Relaxed surfaces of Ni6InTe2 (I-4m2)

Miller indices refer to the conventional cell with roughly a = 3.8 Å, c = 20.2 Å. A slab's termination, or an adsorbate's site, needn't be the most stable one. Unless it was free, the lattice is the bulk crystal's, which may come from another functional.

A (001) slab (2 In, 12 Ni and 4 Te atoms), relaxed in r2SCAN with the first 9 atoms held:
18
Lattice="3.8083 0 0 0 3.8083 0 0 0 32.521" pbc="T T F"
In 0 0 12.102
Ni 1.904 1.904 12.102
Ni 1.904 0 13.864
Ni 0 1.904 13.886
Te 1.904 1.904 15.488
Ni 1.904 0 17.033
Te 0 0 18.578
Ni 1.904 0 20.202
Ni 0 1.904 20.18
Te 1.904 1.904 8.501
Ni 0 0 8.786
Ni 1.904 0 10.329
Ni 0 1.904 10.329
Ni 0 0 21.972
In 1.904 1.904 21.961
Ni 1.904 0 23.742
Ni 0 1.904 23.741
Te 0 0 25.33
